Relaxed point defects in Bi3Te7In4 (R-3m)

Each is one defect in a periodic cell, named by the atoms that it adds and removes. Nearby atoms may have rearranged, and its site needn't be the most stable one. Unless it was free, the lattice is the bulk crystal's, which may come from another functional.

One interstitial H atom (Bi9HIn12Te21), relaxed in r2SCAN+rVV10 with the lattice free:
43
Lattice="-13.4532 0 0.0002 -20.1798 -3.911 0.0087 -40.3594 -10.4872 26.1872" pbc="T T T"
Te -15.71 -1.265 1.84
Te -11.233 -1.265 1.84
Te -6.745 -1.273 1.839
In -22.445 -2.591 3.709
In -17.951 -2.591 3.709
In -13.471 -2.594 3.703
Te -29.158 -3.9 5.604
Te -24.691 -3.9 5.604
Te -20.198 -3.904 5.61
Bi -35.906 -5.199 7.447
Bi -31.397 -5.199 7.447
Bi -26.925 -5.223 7.447
Te -38.136 -6.523 9.275
Te -33.651 -6.492 9.253
Te -29.166 -6.522 9.275
In -40.378 -7.882 11.204
In -44.896 -7.818 11.169
In -35.859 -7.818 11.169
Te -51.565 -9.108 13.092
Te -47.104 -9.139 13.103
Te -42.643 -9.108 13.092
In -33.651 -6.511 14.199
In -38.128 -6.496 14.921
In -29.174 -6.496 14.921
H -33.651 -6.474 15.926
Te -44.792 -7.861 16.959
Te -35.963 -7.861 16.959
Te -40.378 -7.729 16.955
Bi -47.104 -9.118 18.683
Bi -42.616 -9.129 18.692
Bi -38.139 -9.129 18.692
Te -53.831 -10.432 20.638
Te -49.349 -10.424 20.606
Te -44.86 -10.424 20.606
In -60.557 -11.737 22.407
In -56.066 -11.735 22.411
In -51.596 -11.735 22.411
Te -67.284 -13.068 24.381
Te -62.806 -13.058 24.365
Te -58.309 -13.058 24.365
Bi -69.529 -14.364 26.169
Bi -65.039 -14.364 26.169
Bi -60.557 -14.361 26.17
